Relaxed structures from a DFT study of an adatom of Na on free-standing monolayer InSe

They can include metastable forms and reference structures, such as a clean host or a free molecule. Learned potentials proposed many of the starting structures, and made any amorphous part.

A slab (In72NaSe72, net moment 1 μB), relaxed in r2SCAN+rVV10:
145
Lattice="24.0428 0 0 -12.0214 20.8217 0 0 0 21" pbc="T T F"
Se 4.014 2.33 7.008
Se 8.018 2.32 7.023
Se 12.021 2.318 7.025
Se 16.024 2.32 7.022
Se 20.028 2.33 7.007
Se -0.001 2.352 6.971
Se -2.007 5.799 7.013
Se 2.005 5.799 7.013
Se 6.012 5.791 7.021
Se 10.018 5.787 7.025
Se 14.024 5.787 7.025
Se 18.029 5.791 7.022
Se -4.007 9.259 7.02
Se -0.001 9.262 7.017
Se 4.005 9.259 7.02
Se 8.012 9.255 7.021
Se 12.021 9.253 7.023
Se 16.029 9.255 7.022
Se -6.003 12.72 7.013
Se -2.001 12.726 7.017
Se 2 12.726 7.017
Se 6.002 12.72 7.013
Se 10.011 12.716 7.008
Se 14.031 12.716 7.009
Se -7.985 16.181 6.972
Se -3.996 16.194 7.013
Se -0.001 16.197 7.02
Se 3.995 16.195 7.013
Se 7.984 16.181 6.972
Se 12.021 16.177 6.956
Se -10 19.678 6.952
Se -5.996 19.668 7.008
Se -2 19.669 7.022
Se 1.999 19.669 7.021
Se 5.995 19.668 7.007
Se 9.999 19.678 6.952
In -0.001 0.018 8.176
In -10.005 17.347 8.182
In 10.004 17.348 8.181
In 4.015 0.008 8.251
In 8.023 0.007 8.294
In 12.021 0.006 8.3
In 16.018 0.007 8.294
In 20.027 0.008 8.251
In -2.006 3.485 8.273
In 2.005 3.485 8.273
In 6.018 3.481 8.294
In 10.021 3.476 8.301
In 14.021 3.476 8.301
In 18.023 3.481 8.294
In -4.011 6.949 8.295
In 4.009 6.949 8.295
In 8.016 6.944 8.3
In 12.021 6.941 8.301
In 16.026 6.944 8.3
In -0.001 6.951 8.29
In -6.009 10.411 8.296
In -2.003 10.415 8.295
In 2.002 10.415 8.295
In 6.008 10.411 8.295
In 10.016 10.405 8.295
In 14.026 10.405 8.295
In -8.007 13.877 8.273
In -4.002 13.881 8.29
In -0.001 13.884 8.295
In 4.001 13.881 8.29
In 8.006 13.877 8.273
In 12.021 13.876 8.257
In -6.001 17.351 8.273
In -1.999 17.355 8.296
In 1.998 17.355 8.295
In 6 17.351 8.272
In 4.074 0.042 11.045
In 19.967 0.042 11.044
In -0.001 0.053 10.956
In -9.975 17.332 10.96
In 9.974 17.332 10.96
In 8.031 0.008 11.083
In 12.021 0.006 11.088
In 16.01 0.009 11.083
In -2.01 3.486 11.061
In 2.008 3.486 11.061
In 6.023 3.487 11.083
In 10.021 3.476 11.089
In 14.02 3.476 11.089
In 18.019 3.487 11.083
In -4.01 6.948 11.083
In -0.001 6.95 11.077
In 4.008 6.948 11.083
In 8.015 6.943 11.088
In 12.021 6.939 11.089
In 16.026 6.943 11.088
In -6.009 10.411 11.083
In -2.003 10.415 11.083
In 2.002 10.415 11.082
In 6.007 10.411 11.083
In 10.013 10.396 11.084
In 14.029 10.396 11.084
In 12.021 13.808 11.05
In -8.006 13.873 11.062
In -4.003 13.882 11.078
In -0.001 13.884 11.082
In 4.002 13.882 11.077
In 8.005 13.873 11.061
In -5.997 17.354 11.061
In -2 17.355 11.083
In 1.998 17.355 11.083
In 5.996 17.354 11.061
Se -0.001 2.3 12.324
Se -8.029 16.206 12.324
Se 8.028 16.207 12.324
Se 12.021 16.216 12.254
Se -10.032 19.661 12.253
Se 10.031 19.661 12.252
Se 4.004 2.321 12.351
Se 8.013 2.317 12.363
Se 12.021 2.317 12.367
Se 16.028 2.317 12.363
Se 20.038 2.321 12.35
Se -2.002 5.783 12.353
Se 2.001 5.783 12.353
Se 6.008 5.791 12.365
Se 10.016 5.788 12.367
Se 14.025 5.788 12.367
Se 18.033 5.791 12.366
Se -4.006 9.258 12.362
Se -0.001 9.257 12.36
Se 4.005 9.259 12.361
Se 8.009 9.258 12.366
Se 12.021 9.257 12.364
Se 16.032 9.257 12.366
Se -6.013 12.732 12.354
Se -2.005 12.728 12.36
Se 2.004 12.728 12.36
Se 6.012 12.732 12.353
Se 10.011 12.727 12.352
Se 14.03 12.728 12.352
Se -4.012 16.198 12.353
Se -0.001 16.196 12.362
Se 4.011 16.198 12.353
Se -6.008 19.664 12.351
Se -2.002 19.666 12.366
Se 2.001 19.666 12.365
Se 6.007 19.664 12.351
Na 12.021 18.51 14.048

A slab (In72NaSe72, net moment 1 μB), relaxed in r2SCAN+rVV10:
145
Lattice="24.0428 0 0 -12.0214 20.8217 0 0 0 21" pbc="T T F"
Se 0.017 2.322 6.945
Se 20.021 2.321 6.941
Se 10.019 19.645 6.948
Se 4.02 2.312 7
Se 8.018 2.31 7.01
Se 12.018 2.31 7.008
Se 16.016 2.312 6.997
Se -2.003 5.815 6.966
Se 2.009 5.795 6.999
Se 6.014 5.786 7.006
Se 10.017 5.783 7.007
Se 14.021 5.786 7.004
Se 18.027 5.795 6.996
Se -4.008 9.268 7.005
Se 0.001 9.268 7.007
Se 4.006 9.26 7.01
Se 8.013 9.255 7.008
Se 12.021 9.255 7.007
Se 16.029 9.259 7.007
Se -6.007 12.728 7.014
Se -2.003 12.73 7.017
Se 2 12.728 7.016
Se 6.006 12.724 7.011
Se 10.017 12.722 7.008
Se 14.029 12.724 7.009
Se -8.004 16.188 7.008
Se -4.003 16.192 7.017
Se -0.004 16.192 7.017
Se 3.997 16.188 7.008
Se 8.008 16.185 7.002
Se 12.028 16.185 7.001
Se -9.99 19.649 6.97
Se 5.984 19.648 6.968
Se -5.999 19.659 7.008
Se -2.003 19.66 7.015
Se 1.992 19.658 7.006
In -2.003 3.481 8.174
In 2.01 3.474 8.245
In 18.028 3.473 8.241
In 10.018 17.344 8.248
In -12.011 20.816 8.178
In 8.004 20.816 8.176
In 8.02 -0.001 8.289
In 12.017 -0.001 8.288
In 6.021 3.475 8.281
In 10.018 3.472 8.285
In 14.015 3.474 8.278
In 4.016 6.948 8.28
In 8.018 6.943 8.283
In 12.018 6.943 8.281
In 16.02 6.947 8.277
In -4.009 6.952 8.263
In 0.002 6.952 8.265
In -6.013 10.415 8.286
In -2.004 10.418 8.287
In 2.006 10.416 8.289
In 6.012 10.411 8.286
In 10.018 10.408 8.283
In 14.023 10.41 8.284
In -8.012 13.877 8.288
In -4.006 13.882 8.296
In -0.001 13.882 8.297
In 4.005 13.878 8.29
In 8.013 13.871 8.283
In 12.023 13.871 8.282
In -10.009 17.344 8.267
In -6.005 17.348 8.289
In -2.003 17.35 8.297
In 1.998 17.348 8.288
In 6.002 17.344 8.267
In -8.002 20.817 8.267
In 3.997 20.817 8.264
In -2.004 3.516 10.953
In 2.068 3.508 11.039
In 17.969 3.506 11.035
In 10.019 17.277 11.041
In -11.98 20.8 10.957
In 7.975 20.8 10.955
In 4.022 0 11.055
In 8.019 0 11.077
In 12.018 0 11.076
In 16.016 -0.002 11.052
In 6.029 3.476 11.069
In 10.018 3.472 11.073
In 14.007 3.475 11.067
In 8.018 6.943 11.071
In 12.017 6.943 11.069
In -4.014 6.953 11.051
In 0.005 6.953 11.053
In 4.02 6.954 11.069
In 16.015 6.953 11.065
In -6.012 10.414 11.074
In -2.004 10.416 11.075
In 2.005 10.414 11.076
In 6.012 10.411 11.075
In 10.018 10.406 11.071
In 14.024 10.41 11.072
In -8.012 13.877 11.076
In -4.006 13.881 11.083
In -0.001 13.882 11.084
In 4.005 13.878 11.078
In 8.009 13.864 11.071
In 12.026 13.863 11.071
In -10.01 17.341 11.055
In -6.006 17.349 11.076
In 1.999 17.349 11.076
In 6.004 17.341 11.055
In -2.003 17.35 11.084
Se -0.015 2.307 12.252
Se 4.012 2.312 12.341
Se 16.025 2.311 12.337
Se 20.051 2.306 12.252
Se -2.005 5.766 12.313
Se 2.003 5.79 12.339
Se 6.012 5.785 12.348
Se 10.018 5.785 12.35
Se 14.024 5.785 12.346
Se 18.032 5.788 12.336
Se -4.007 9.248 12.347
Se -0.001 9.248 12.348
Se 12.021 9.253 12.349
Se 10.018 12.722 12.349
Se -8.018 16.198 12.349
Se 4.012 16.199 12.349
Se 8.01 16.193 12.342
Se 12.027 16.192 12.342
Se -10.032 19.674 12.317
Se -6.015 19.668 12.349
Se 2.01 19.668 12.348
Se 6.026 19.675 12.316
Se 10.018 19.684 12.253
Se 8.017 2.313 12.354
Se 12.02 2.313 12.353
Se 4.007 9.256 12.354
Se 8.015 9.254 12.351
Se 16.028 9.255 12.352
Se -6.011 12.723 12.357
Se -2.004 12.722 12.36
Se 2.004 12.724 12.358
Se 6.009 12.723 12.355
Se 14.027 12.722 12.354
Se -4.008 16.195 12.36
Se 0.002 16.196 12.361
Se -2.003 19.666 12.358
Na 22.043 1.156 14.059

A slab (In72NaSe72, charge +1), relaxed in HSE06:
145
Lattice="24.2335 0 0 -12.1167 20.9868 0 0 0 21" pbc="T T F"
Se 4.049 2.338 6.943
Se 20.184 2.34 6.941
Se 0.001 2.385 6.876
Se 12.118 16.311 6.941
Se -10.051 19.795 6.875
Se 10.053 19.795 6.871
Se 8.083 2.332 6.961
Se 12.117 2.331 6.964
Se 16.152 2.333 6.962
Se -2.024 5.844 6.956
Se 2.024 5.843 6.955
Se 6.061 5.834 6.961
Se 10.099 5.831 6.962
Se 14.136 5.831 6.963
Se 18.173 5.834 6.963
Se -4.04 9.33 6.967
Se 0 9.333 6.962
Se 4.04 9.33 6.964
Se 8.078 9.328 6.963
Se 12.118 9.327 6.963
Se 16.157 9.328 6.966
Se -6.056 12.823 6.967
Se -2.019 12.826 6.966
Se 2.018 12.826 6.964
Se 6.056 12.823 6.963
Se 10.096 12.821 6.961
Se 14.139 12.821 6.963
Se -8.067 16.313 6.957
Se -4.034 16.32 6.963
Se -0.001 16.322 6.965
Se 4.033 16.32 6.959
Se 8.068 16.312 6.951
Se -6.044 19.818 6.956
Se -2.017 19.82 6.966
Se 2.017 19.82 6.964
Se 6.044 19.818 6.951
In 0.001 0 7.968
In 4.049 0.001 8.172
In 8.089 0.003 8.217
In 12.117 0.002 8.22
In 16.145 0.003 8.215
In 20.185 0.001 8.166
In -2.025 3.506 8.171
In 2.026 3.506 8.172
In 6.071 3.505 8.207
In 10.103 3.502 8.216
In 14.132 3.502 8.217
In 18.163 3.505 8.209
In 0.001 7.006 8.209
In 4.047 7.004 8.215
In 8.084 6.998 8.216
In 12.117 6.996 8.217
In 16.15 6.998 8.219
In 20.187 7.004 8.218
In -6.059 10.493 8.222
In -2.02 10.497 8.22
In 2.02 10.497 8.218
In 6.06 10.493 8.218
In 10.098 10.488 8.216
In 14.136 10.488 8.218
In -4.036 13.989 8.22
In 0 13.991 8.22
In 4.037 13.989 8.217
In 8.075 13.981 8.213
In 12.117 13.977 8.209
In 16.159 13.981 8.218
In -10.093 17.481 8.171
In -6.049 17.485 8.21
In -2.016 17.488 8.22
In 2.016 17.488 8.217
In 6.049 17.484 8.204
In 10.093 17.48 8.166
In 0 0 10.74
In 4.079 0.03 10.975
In 8.087 0.004 11.017
In 12.117 0.002 11.02
In 16.146 0.004 11.015
In 20.154 0.03 10.969
In 2.066 3.518 10.975
In 6.086 3.514 11.008
In 10.105 3.502 11.017
In 14.13 3.502 11.018
In 18.149 3.513 11.011
In 22.168 3.517 10.975
In 0 7.001 11.007
In 4.047 7.002 11.016
In 8.085 7 11.016
In 12.117 6.996 11.018
In 16.149 7 11.019
In 20.187 7.002 11.019
In -6.059 10.493 11.022
In -2.019 10.495 11.02
In 2.02 10.495 11.018
In 6.06 10.493 11.019
In 10.098 10.486 11.017
In 14.137 10.486 11.019
In -4.037 13.991 11.02
In 0 13.991 11.019
In 4.038 13.991 11.016
In 8.076 13.981 11.014
In 12.117 13.962 11.01
In 16.158 13.982 11.019
In 10.102 17.439 10.969
In 14.13 17.44 10.974
In -6.054 17.487 11.008
In -2.018 17.488 11.02
In 2.018 17.488 11.017
In 6.054 17.487 11.002
Se 10.15 19.851 12.15
Se 0 2.269 12.155
Se -10.152 19.853 12.155
Se 4.046 2.336 12.257
Se 8.081 2.334 12.273
Se 12.117 2.332 12.276
Se 16.153 2.332 12.274
Se 20.19 2.333 12.258
Se -2.015 5.815 12.261
Se 2.017 5.816 12.261
Se 6.061 5.832 12.273
Se 10.098 5.831 12.274
Se 14.136 5.83 12.276
Se 18.174 5.831 12.276
Se -4.037 9.326 12.277
Se 0.001 9.32 12.272
Se 4.038 9.326 12.274
Se 8.078 9.328 12.275
Se 12.117 9.327 12.275
Se 16.156 9.328 12.278
Se -6.059 12.828 12.277
Se -2.019 12.825 12.276
Se 2.021 12.825 12.274
Se 6.059 12.828 12.273
Se 10.096 12.823 12.273
Se 14.137 12.824 12.275
Se -8.089 16.334 12.262
Se -4.045 16.327 12.273
Se 0.001 16.324 12.275
Se 4.046 16.327 12.27
Se 8.088 16.333 12.256
Se 12.115 16.32 12.257
Se -6.073 19.826 12.262
Se -2.021 19.821 12.276
Se 2.022 19.82 12.275
Se 6.073 19.825 12.257
Na 24.227 0 14.129

A slab (In72NaSe72, net moment 1 μB), relaxed in HSE06:
145
Lattice="24.2335 0 0 -12.1167 20.9868 0 0 0 21" pbc="T T F"
Se 0.019 2.343 6.963
Se 4.053 2.333 7.021
Se 8.082 2.332 7.034
Se 12.113 2.332 7.034
Se 16.141 2.333 7.022
Se 20.175 2.343 6.964
Se 2.027 5.842 7.021
Se 6.063 5.832 7.035
Se 10.097 5.831 7.038
Se 14.132 5.832 7.035
Se 18.167 5.841 7.022
Se -2.02 5.866 6.982
Se -4.042 9.339 7.024
Se 0.003 9.34 7.024
Se 4.041 9.331 7.033
Se 8.079 9.327 7.038
Se 12.116 9.327 7.038
Se 16.153 9.33 7.034
Se -6.058 12.826 7.031
Se -2.02 12.829 7.028
Se 2.018 12.826 7.031
Se 6.057 12.822 7.034
Se 10.097 12.82 7.036
Se 14.137 12.822 7.034
Se -8.069 16.315 7.025
Se -4.036 16.321 7.029
Se -0.003 16.321 7.029
Se 4.03 16.315 7.025
Se 8.071 16.311 7.022
Se 12.123 16.31 7.022
Se -10.066 19.803 6.982
Se -6.047 19.817 7.024
Se -2.019 19.82 7.032
Se 2.008 19.817 7.025
Se 6.027 19.803 6.982
Se 10.097 19.799 6.963
In -2.019 3.514 8.163
In 2.028 3.503 8.243
In 18.166 3.503 8.245
In 10.097 17.479 8.244
In -12.103 20.979 8.163
In 8.063 20.978 8.164
In 8.083 0 8.285
In 12.111 0 8.286
In 6.069 3.502 8.285
In 10.097 3.5 8.29
In 14.125 3.502 8.286
In -4.042 7.008 8.262
In 0.002 7.008 8.262
In 4.048 7.003 8.285
In 8.081 6.998 8.292
In 12.113 6.998 8.292
In 16.146 7.003 8.286
In -6.061 10.498 8.285
In -2.02 10.501 8.279
In 2.022 10.498 8.285
In 6.06 10.492 8.29
In 10.097 10.489 8.292
In 14.134 10.492 8.291
In -8.076 13.987 8.286
In -4.038 13.992 8.285
In -0.001 13.992 8.285
In 4.036 13.987 8.286
In 8.076 13.98 8.286
In 12.118 13.98 8.286
In -10.088 17.481 8.262
In -6.052 17.485 8.28
In -2.02 17.488 8.285
In 2.013 17.485 8.28
In 6.049 17.481 8.263
In -8.066 20.983 8.262
In 4.027 20.983 8.263
In -2.02 3.547 10.956
In -12.075 20.962 10.955
In 8.035 20.963 10.956
In 4.052 -0.001 11.065
In 8.082 0 11.087
In 12.112 0 11.088
In 16.142 -0.001 11.066
In 2.085 3.536 11.052
In 6.076 3.503 11.088
In 10.097 3.5 11.093
In 14.118 3.503 11.089
In 18.109 3.536 11.054
In -4.045 7.008 11.065
In 0.006 7.008 11.064
In 4.052 7.009 11.088
In 8.082 6.998 11.094
In 12.112 6.998 11.094
In 16.142 7.009 11.089
In -6.061 10.497 11.087
In -2.02 10.499 11.08
In 2.021 10.497 11.087
In 6.06 10.492 11.093
In 10.097 10.489 11.094
In 14.134 10.492 11.093
In -8.076 13.988 11.087
In -4.038 13.992 11.086
In -0.001 13.992 11.086
In 4.036 13.988 11.087
In 8.073 13.973 11.089
In 12.121 13.973 11.089
In 10.097 17.414 11.053
In -10.09 17.478 11.065
In -6.054 17.487 11.081
In -2.02 17.488 11.087
In 2.015 17.487 11.082
In 6.05 17.478 11.065
Se -0.021 2.32 12.234
Se 20.216 2.32 12.236
Se 10.097 19.846 12.235
Se 4.042 2.327 12.334
Se 8.08 2.329 12.348
Se 12.114 2.329 12.348
Se 16.152 2.328 12.335
Se -2.019 5.811 12.303
Se 2.017 5.835 12.334
Se 6.058 5.83 12.346
Se 14.135 5.83 12.347
Se 18.178 5.835 12.335
Se -4.037 9.323 12.335
Se -0.002 9.323 12.334
Se 4.037 9.331 12.348
Se 16.157 9.331 12.348
Se -6.057 12.826 12.343
Se -2.02 12.824 12.341
Se 2.017 12.826 12.344
Se 6.054 12.825 12.348
Se 10.097 12.825 12.347
Se 14.14 12.825 12.348
Se -8.081 16.327 12.336
Se -4.04 16.324 12.341
Se 0.001 16.323 12.342
Se 4.042 16.327 12.336
Se 8.072 16.323 12.334
Se 12.122 16.323 12.334
Se -10.114 19.83 12.303
Se -6.064 19.822 12.335
Se -2.02 19.819 12.344
Se 2.024 19.821 12.336
Se 6.074 19.83 12.303
Se 10.097 5.829 12.35
Se 8.077 9.328 12.35
Se 12.117 9.328 12.351
Na 22.215 1.168 14.037

A slab (In72NaSe72, net moment 1 μB), relaxed in HSE06:
145
Lattice="24.2335 0 0 -12.1167 20.9868 0 0 0 21" pbc="T T F"
Se 0 2.389 6.905
Se -10.047 19.793 6.903
Se 10.049 19.793 6.9
Se 4.054 2.341 6.972
Se 8.086 2.333 7
Se 12.117 2.332 7.005
Se 16.149 2.333 7
Se 20.18 2.342 6.971
Se -2.024 5.849 6.988
Se 2.025 5.849 6.988
Se 6.063 5.836 7
Se 10.1 5.831 7.005
Se 14.135 5.831 7.005
Se 18.171 5.836 7.001
Se -4.04 9.332 7.004
Se 0 9.337 6.999
Se 4.04 9.332 7.003
Se 8.078 9.328 7.005
Se 12.117 9.326 7.005
Se 16.157 9.328 7.006
Se -6.054 12.822 7.004
Se -2.018 12.826 7.003
Se 2.018 12.826 7.003
Se 6.055 12.822 7.002
Se 10.095 12.819 7
Se 14.14 12.819 7.001
Se -8.063 16.309 6.987
Se -4.031 16.319 6.998
Se 0 16.321 7.003
Se 4.031 16.318 6.997
Se 8.063 16.308 6.985
Se 12.118 16.305 6.971
Se -6.038 19.816 6.987
Se -2.014 19.82 7.003
Se 2.015 19.82 7.002
Se 6.039 19.816 6.985
In 0 -0.001 7.989
In 4.052 0.002 8.2
In 20.183 0.002 8.196
In -2.027 3.507 8.2
In 2.028 3.507 8.2
In 6.071 3.505 8.244
In 18.163 3.505 8.245
In 0 7.007 8.242
In 12.117 13.978 8.245
In -10.093 17.478 8.199
In -6.048 17.484 8.241
In 6.048 17.483 8.239
In 10.093 17.478 8.195
In 8.09 0.002 8.253
In 12.117 0.001 8.259
In 16.145 0.002 8.252
In 10.103 3.501 8.258
In 14.131 3.501 8.258
In -4.046 7.004 8.254
In 4.047 7.004 8.253
In 8.084 6.999 8.258
In 12.117 6.996 8.26
In 16.151 6.999 8.259
In -6.059 10.493 8.261
In -2.02 10.497 8.257
In 2.02 10.497 8.257
In 6.06 10.493 8.26
In 10.098 10.488 8.258
In 14.136 10.488 8.259
In -8.073 13.981 8.253
In -4.036 13.989 8.257
In 0 13.991 8.258
In 4.036 13.989 8.256
In 8.074 13.981 8.252
In -2.016 17.488 8.256
In 2.016 17.488 8.256
In 0 0 10.764
In 4.079 0.03 11.006
In 20.153 0.03 11.002
In 2.066 3.518 11.007
In 6.086 3.514 11.048
In 18.149 3.513 11.05
In 22.168 3.518 11.007
In 0 7 11.043
In 12.117 13.962 11.05
In 10.102 17.438 11.002
In 14.13 17.44 11.005
In -6.054 17.487 11.042
In 6.054 17.487 11.039
In 8.088 0.003 11.055
In 12.117 0.001 11.061
In 16.145 0.003 11.054
In 10.105 3.502 11.06
In 14.13 3.502 11.06
In 4.047 7.003 11.056
In 8.085 7.001 11.06
In 12.117 6.996 11.062
In 16.15 7 11.061
In 20.188 7.003 11.056
In -6.059 10.493 11.063
In -2.019 10.495 11.059
In 2.02 10.495 11.058
In 6.059 10.493 11.062
In 10.097 10.486 11.061
In 14.137 10.486 11.061
In -8.075 13.982 11.056
In -4.037 13.991 11.058
In 0 13.991 11.059
In 4.037 13.991 11.057
In 8.075 13.981 11.054
In -2.018 17.488 11.058
In 2.018 17.488 11.057
Se 0 2.269 12.184
Se -10.151 19.852 12.184
Se 10.149 19.851 12.179
Se 4.046 2.336 12.292
Se 8.081 2.332 12.312
Se 12.117 2.331 12.318
Se 16.153 2.331 12.313
Se 20.19 2.333 12.292
Se -2.016 5.816 12.296
Se 2.017 5.816 12.296
Se 6.06 5.833 12.313
Se 10.098 5.83 12.317
Se 14.136 5.83 12.318
Se 18.174 5.832 12.314
Se -4.036 9.327 12.316
Se 0 9.32 12.31
Se 4.037 9.327 12.316
Se 8.077 9.328 12.318
Se 12.117 9.327 12.318
Se 16.157 9.328 12.319
Se -6.058 12.828 12.316
Se -2.019 12.826 12.315
Se 2.02 12.826 12.314
Se 6.058 12.828 12.315
Se 10.096 12.824 12.313
Se 14.138 12.824 12.314
Se -8.088 16.334 12.295
Se -4.045 16.327 12.309
Se 0 16.323 12.314
Se 4.045 16.327 12.308
Se 8.088 16.333 12.293
Se 12.115 16.32 12.292
Se -6.072 19.825 12.295
Se -2.021 19.82 12.315
Se 2.021 19.819 12.315
Se 6.072 19.825 12.293
Na 12.11 20.983 14.1

A slab (In72NaSe72, charge -1), relaxed in r2SCAN+rVV10:
145
Lattice="24.0428 0 0 -12.0214 20.8217 0 0 0 21" pbc="T T F"
Se 9.903 12.676 6.77
Se 14.135 12.676 6.833
Se 16.072 9.216 6.948
Se 12.025 9.252 6.945
Se 0 2.324 6.965
Se 4 2.301 7.006
Se 7.995 2.294 7.015
Se 12.005 2.3 6.991
Se 16.023 2.302 6.99
Se 20.051 2.294 6.983
Se -1.991 5.776 6.997
Se 2.01 5.783 7
Se 6.008 5.774 6.995
Se 10.006 5.77 6.971
Se 14.024 5.769 6.957
Se 18.054 5.762 6.964
Se -3.982 9.248 6.987
Se 8.002 9.236 6.966
Se 0.011 9.261 7
Se 4.005 9.258 6.986
Se -5.999 12.725 7.018
Se -1.998 12.731 7.014
Se 2.006 12.738 7.014
Se 5.997 12.743 6.992
Se -4.045 16.196 7.047
Se -0.019 16.198 7.025
Se 4.009 16.206 7.021
Se -10.018 19.616 7.049
Se -6.034 19.639 7.033
Se -2.028 19.656 7.021
Se 1.985 19.662 7.011
Se 5.994 19.656 6.997
Se 12.006 16.1 7.104
Se -8.093 16.19 7.107
Se 8.076 16.242 7.134
Se 10.017 19.549 7.147
In 0.014 0.007 8.241
In 14.012 3.47 8.25
In 18.041 3.456 8.246
In 12.018 6.95 8.222
In 16.038 6.92 8.228
In 6.022 10.42 8.247
In 14.056 10.429 8.182
In 10.015 10.467 8.188
In 11.997 13.611 8.2
In 8.063 13.846 8.241
In -1.994 3.457 8.264
In 1.998 3.462 8.27
In 5.994 3.466 8.28
In 10.003 3.469 8.264
In -4.004 6.934 8.255
In 0.008 6.945 8.268
In 4.015 6.948 8.266
In 8.016 6.946 8.258
In -6.003 10.4 8.254
In -1.996 10.413 8.277
In 2.016 10.418 8.275
In 15.989 13.842 8.301
In -4.013 13.872 8.301
In 0.001 13.881 8.294
In 4.017 13.888 8.292
In -6.076 17.328 8.329
In -2.034 17.344 8.303
In 1.995 17.349 8.29
In 6.013 17.358 8.311
In -8.039 20.807 8.304
In -4.04 20.802 8.298
In -0.023 20.816 8.281
In 3.999 20.814 8.275
In 8.003 20.803 8.267
In 10.131 17.237 8.519
In 13.935 17.323 8.492
In 0.051 0.032 11
In 19.93 0.099 11.036
In 10.002 3.48 11.049
In 14.002 3.481 11.033
In 18.013 3.5 11.03
In -4 6.935 11.04
In 16.033 6.928 11.01
In 8.046 6.999 11.041
In 12.013 6.959 11.003
In -5.992 10.379 11.039
In 6.05 10.44 11.031
In 14.062 10.399 10.969
In 10.093 10.572 10.979
In 8.116 13.906 11.034
In 12.333 14.061 10.961
In 3.984 0.014 11.089
In 11.991 0.001 11.065
In 16 0.008 11.061
In -1.998 3.472 11.053
In 2.013 3.487 11.06
In 6.012 3.499 11.064
In 0.015 6.955 11.051
In 4.031 6.967 11.05
In -1.987 10.415 11.062
In 2.032 10.425 11.06
In 16.045 13.8 11.104
In -3.998 13.873 11.083
In 0.018 13.883 11.078
In 4.049 13.898 11.075
In -6.122 17.327 11.112
In -2.048 17.343 11.088
In 1.982 17.352 11.074
In 5.99 17.379 11.087
In -4.046 20.806 11.083
In 13.632 16.678 11.236
In 10.11 17.33 11.352
Se 12.03 9.277 12.238
Se 10.208 12.882 12.242
Se -10.029 19.59 12.211
Se 0.008 2.334 12.338
Se 8.006 2.319 12.334
Se 12.008 2.323 12.324
Se 16.012 2.336 12.31
Se 20.007 2.383 12.341
Se -1.99 5.79 12.318
Se 2.023 5.808 12.325
Se 6.042 5.827 12.322
Se 10.027 5.799 12.31
Se 14.014 5.796 12.291
Se 18.03 5.793 12.315
Se -3.981 9.234 12.325
Se 16.046 9.212 12.289
Se 0.026 9.263 12.332
Se 4.046 9.279 12.323
Se 8.091 9.332 12.272
Se 2.036 12.733 12.342
Se 6.078 12.747 12.308
Se 1.978 19.675 12.341
Se 9.953 19.84 12.279
Se 4.013 2.351 12.351
Se 14.093 12.586 12.37
Se -5.956 12.662 12.353
Se -1.978 12.719 12.351
Se -8.056 16.1 12.404
Se -4.052 16.189 12.355
Se -0.022 16.198 12.351
Se 3.983 16.21 12.358
Se 7.941 16.191 12.372
Se -6.044 19.661 12.373
Se -2.025 19.667 12.353
Se 5.979 19.702 12.364
Se 11.81 16.677 13.188
Na 12.045 19.261 14.23
